Relaxed surfaces of CrTe2Cs2 (Ibam)

Miller indices refer to the conventional cell with roughly a = 8.1 Å, b = 14.8 Å, c = 7.0 Å. A slab's termination, or an adsorbate's site, needn't be the most stable one. Unless it was free, the lattice is the bulk crystal's, which may come from another functional.

A (110) slab (4 Cr, 8 Cs and 8 Te atoms, net moment 16 μB), relaxed in r2SCAN:
20
Lattice="7.2323 0 0 3.6162 8.699 0 0 0 30.1339" pbc="T T F"
Cs 7.232 0.747 8.363
Te 3.616 0.723 9.597
Cs 7.232 5.526 10.306
Te 3.616 6.736 11.052
Cr 1.842 0.006 11.569
Cr 5.39 0.006 11.569
Te 7.232 2.013 12.022
Cs 3.616 3.225 12.771
Te 7.232 7.906 13.506
Cs 3.616 7.924 14.9
Cs 7.232 4.36 15.234
Te 3.616 4.378 16.628
Cs 3.616 0.359 17.363
Te 7.232 1.572 18.112
Cr 1.842 3.579 18.564
Cr 5.39 3.579 18.564
Te 7.232 5.547 19.081
Cs 3.616 6.757 19.828
Te 3.616 2.862 20.537
Cs 7.232 2.837 21.771

A (130) slab (6 Cr, 12 Cs and 12 Te atoms, net moment 24 μB), relaxed in r2SCAN:
30
Lattice="7.2323 0 0 3.6162 14.1563 0 0 0 31.6395" pbc="T T F"
Cs 7.232 6.014 8.299
Te 3.616 6.359 9.511
Te 7.232 8.671 11.027
Cs 3.616 9.985 11.055
Cr 1.814 6.664 11.554
Cr 5.418 6.664 11.554
Cs 3.616 3.246 11.945
Te 7.232 4.667 11.973
Cs 7.232 12.196 12.668
Te 3.616 6.951 13.606
Te 3.616 12.898 13.719
Cs 7.232 7.611 14.856
Te 3.616 1.016 15.196
Cs 7.232 2.443 15.208
Cr 5.368 13.216 15.82
Cr 9.096 13.216 15.82
Cs 3.616 9.833 16.431
Te 7.232 11.26 16.444
Cs 3.616 4.665 16.784
Te 3.616 13.535 17.921
Te 7.232 5.325 18.034
Cs 3.616 0.08 18.972
Te 3.616 7.609 19.667
Cs 7.232 9.03 19.694
Cr 1.802 5.612 20.086
Cr 5.43 5.612 20.086
Cs 7.232 2.291 20.584
Te 3.616 3.605 20.613
Te 7.232 5.917 22.129
Cs 3.616 6.262 23.341

A (100) slab (6 Cr, 12 Cs and 12 Te atoms, net moment 24 μB), relaxed in r2SCAN:
30
Lattice="7.2323 0 0 0 15.5025 0 0 0 29.5476" pbc="T T F"
Cs 0 5.603 8.359
Cs 3.616 9.9 8.359
Te 3.616 6.219 9.437
Te 0 9.283 9.437
Cr 1.808 7.751 10.846
Cr 5.424 7.751 10.846
Cs 0 2.255 12.215
Te 0 6.166 12.192
Te 3.616 9.337 12.192
Cs 3.616 13.247 12.215
Te 3.616 1.525 13.399
Cs 3.616 5.458 13.387
Cs 0 10.044 13.387
Te 0 13.977 13.399
Cr 1.808 0 14.774
Cr 5.424 0 14.774
Te 0 1.525 16.149
Te 3.616 13.977 16.149
Cs 0 5.458 16.161
Cs 3.616 10.044 16.161
Cs 3.616 2.255 17.332
Cs 0 13.247 17.332
Te 3.616 6.166 17.355
Te 0 9.337 17.355
Cr 1.808 7.751 18.702
Cr 5.424 7.751 18.702
Te 0 6.219 20.11
Te 3.616 9.283 20.11
Cs 3.616 5.603 21.188
Cs 0 9.9 21.188
